Relaxed surfaces of Ag2LiSbS4 (I-4)

Miller indices refer to the conventional cell with roughly a = 5.8 Å, c = 11.0 Å. A slab's termination, or an adsorbate's site, needn't be the most stable one. Unless it was free, the lattice is the bulk crystal's, which may come from another functional.

A (101) slab (12 Ag, 6 Li, 24 S and 6 Sb atoms), relaxed in r2SCAN+rVV10 with the first 22 atoms held:
48
Lattice="6.8696 0 0 -2.068 10.4349 0 0 0 29.6974" pbc="T T F"
S -0.013 1.619 11.539
S 2.388 6.836 11.539
Ag 4.469 1.105 12.299
Ag 0 6.322 12.299
S 3.397 3.33 12.962
S -1.072 8.548 12.962
Ag 1.034 2.685 13.574
Ag 3.435 7.903 13.574
S -0.153 4.78 14.334
S 2.248 9.997 14.334
Sb 4.469 4.266 14.849
Sb 0 9.483 14.849
S 0.905 1.012 15.46
S 3.306 6.23 15.46
Li 5.503 0.629 16.123
Li 1.034 5.846 16.123
S 4.456 2.723 16.639
S -0.013 7.941 16.639
Ag 2.068 2.21 17.398
Ag 4.469 7.427 17.398
S 0.996 4.435 18.061
S 3.397 9.653 18.061
S 1.451 7.591 7.699
S 5.738 2.557 7.779
Ag 6.316 0.317 8.204
Ag -0.43 6.739 8.92
Ag 3.686 1.814 9.067
S 2.176 3.777 9.078
S 4.701 8.681 9.214
Sb 2.383 8.305 9.683
Sb 0.023 3.205 9.764
S 1.223 10.272 10.418
S 5.616 5.083 10.464
Li 3.295 4.707 10.974
Li -1.076 9.925 10.996
Ag 5.473 3.798 18.706
Ag 1.078 8.925 18.706
S 1.965 0.641 19.389
S 4.23 5.915 19.439
Sb 6.558 0.262 19.917
Sb 2.023 5.234 20.016
S 0.672 7.171 20.532
S 5.469 2.184 20.638
Li 3.106 2.003 20.974
Li 5.261 7.086 21.21
Ag 2.466 8.437 21.363
S 2.054 3.916 21.87
S 4.584 9.318 21.862

A (100) slab (8 Ag, 4 Li, 16 S and 4 Sb atoms), relaxed in r2SCAN+rVV10:
32
Lattice="5.7433 0 0 0 11.0814 0 0 0 25.9447" pbc="T T F"
S 0.684 8.792 7.103
S 4.937 7.387 7.49
Sb 0.54 5.536 8.525
Li 2.752 8.322 8.512
Ag 0.547 10.411 8.872
Ag 2.915 2.994 9.635
S 4.019 9.828 10.031
S 4.691 4.473 10.055
S 1.617 6.963 10.109
S 1.295 1.319 10.152
Ag 5.651 8.38 11.237
Li 5.715 2.889 11.514
Sb 2.785 0.036 11.562
Ag 3.043 5.6 11.674
S 4.12 1.55 12.779
S 1.458 9.717 12.912
S 1.413 4.176 13.033
S 4.495 7.09 13.166
Ag 5.572 0.059 14.27
Sb 0.087 5.577 14.383
Li 2.9 8.43 14.431
Ag 2.964 2.839 14.708
S 1.254 1.423 15.836
S 1.577 6.86 15.793
S 4.596 4.287 15.914
S 3.924 10.014 15.89
Ag 5.7 8.535 16.31
Ag 2.324 4.87 17.073
Li 0.12 2.781 17.433
Sb 2.332 11.077 17.42
S 3.678 1.846 18.454
S 2.188 3.251 18.841

A (101) slab (6 Ag, 3 Li, 12 S and 3 Sb atoms), relaxed in r2SCAN+rVV10 with the first 10 atoms held:
24
Lattice="5.7433 0 0 -2.8717 6.2406 0 0 0 28.9377" pbc="T T F"
S 1.407 5.552 11.539
Ag 2.872 3.598 12.299
S 1.298 1.694 12.962
Ag 0 6.057 13.574
S -1.407 4.104 14.334
Sb 0 2.276 14.849
S 4.445 0.399 15.46
Li 2.872 4.736 16.123
S 1.407 2.909 16.639
Ag 2.872 0.955 17.398
S 0.905 4.322 7.554
Ag 2.704 5.771 8.05
Ag 2.558 2.956 8.782
S 1.528 0.678 9.188
Sb -0.023 4.957 9.734
S -1.329 3.032 10.326
Li 0.01 1.153 11.064
S -1.551 5.303 17.997
Ag 0.123 3.586 18.798
S 4.449 1.542 19.263
Sb 2.968 5.957 19.969
S 1.632 4.154 20.638
Li 2.818 2.085 20.934
S 1.415 0.347 21.711

A (112) slab (8 Ag, 4 Li, 16 S and 4 Sb atoms), relaxed in r2SCAN+rVV10 with the first 8 atoms held:
32
Lattice="6.8696 0 0 0 8.1223 0 0 0 27.4693" pbc="T T F"
S 2.055 3.984 13.718
S 5.465 6.21 13.751
S 1.915 0.077 13.909
S 5.374 1.912 13.875
Sb 6.537 0 14.632
Li 3.102 2.031 14.632
Ag 6.537 4.061 14.632
Ag 3.102 6.092 14.632
S 3.624 6.406 7.016
S 3.6 2.077 7.16
S 0.005 0.169 7.252
Sb 4.664 0.163 8.033
Li 1.388 1.93 8.038
Ag 3.997 4.302 8.241
Ag 1.546 6.683 8.341
S 4.482 0.004 10.409
S 1.063 2.155 10.41
S 0.875 5.921 10.566
S 4.364 4.174 10.727
Ag 2.08 8.072 11.325
Ag 5.608 2.04 11.357
Sb 2.098 4.049 11.369
Li 5.487 6.194 11.351
S 6.469 0.048 17.004
S 2.984 2.061 17.008
S 2.639 5.824 17.133
Ag 0.566 2.396 17.158
S 6.093 4.391 17.158
Ag 3.977 7.864 17.155
Sb 3.916 4.003 18.092
Li 0.493 6.147 18.073
S 3.846 3.966 20.314

A (110) slab (12 Ag, 6 Li, 24 S and 6 Sb atoms), relaxed in r2SCAN+rVV10:
48
Lattice="8.1223 0 0 0 11.0814 0 0 0 26.5834" pbc="T T F"
S 0.454 4.138 7.294
S 4.596 9.763 7.285
Li 2.54 3.271 7.838
Ag 3.19 8.084 8.142
S 6.46 6.959 8.779
S 2.202 1.215 8.892
S 5.926 1.67 9.13
Sb 0.126 5.434 9.146
Sb 4.259 0.006 9.167
Ag 8.018 0.508 9.718
S 2.121 6.669 9.668
Ag 4.62 5.793 9.855
Ag 1.837 2.549 10.987
Ag 6.093 8.096 11.006
S 8.022 4.159 11.147
S 4.151 9.768 11.145
Li 6.098 2.718 11.284
S 0.058 9.649 11.327
Li 2.136 8.392 11.368
S 4.036 3.986 11.466
Ag 4.079 0.023 13.322
S 1.905 1.37 13.252
S 6.28 1.371 13.31
Sb 4.028 5.465 13.321
Ag 8.104 5.564 13.262
S 2.156 6.911 13.332
S 5.903 6.912 13.274
Sb 0.033 11.006 13.263
S 0.025 9.526 15.118
Li 1.925 2.851 15.216
S 4.003 4.108 15.256
Li 6.085 8.259 15.299
S 8.033 4.227 15.438
S 4.162 9.7 15.436
Ag 6.09 2.555 15.577
Ag 2.224 8.09 15.597
Ag 7.563 0.253 16.728
S 1.941 1.128 16.916
Ag 4.165 6.049 16.866
Sb 7.924 5.547 17.417
Sb 3.935 10.974 17.437
S 6.258 7.211 17.453
S 1.859 6.756 17.692
S 5.724 1.418 17.804
Ag 0.871 2.543 18.441
Li 1.522 8.811 18.746
S 7.588 4.222 19.299
S 3.607 9.678 19.289
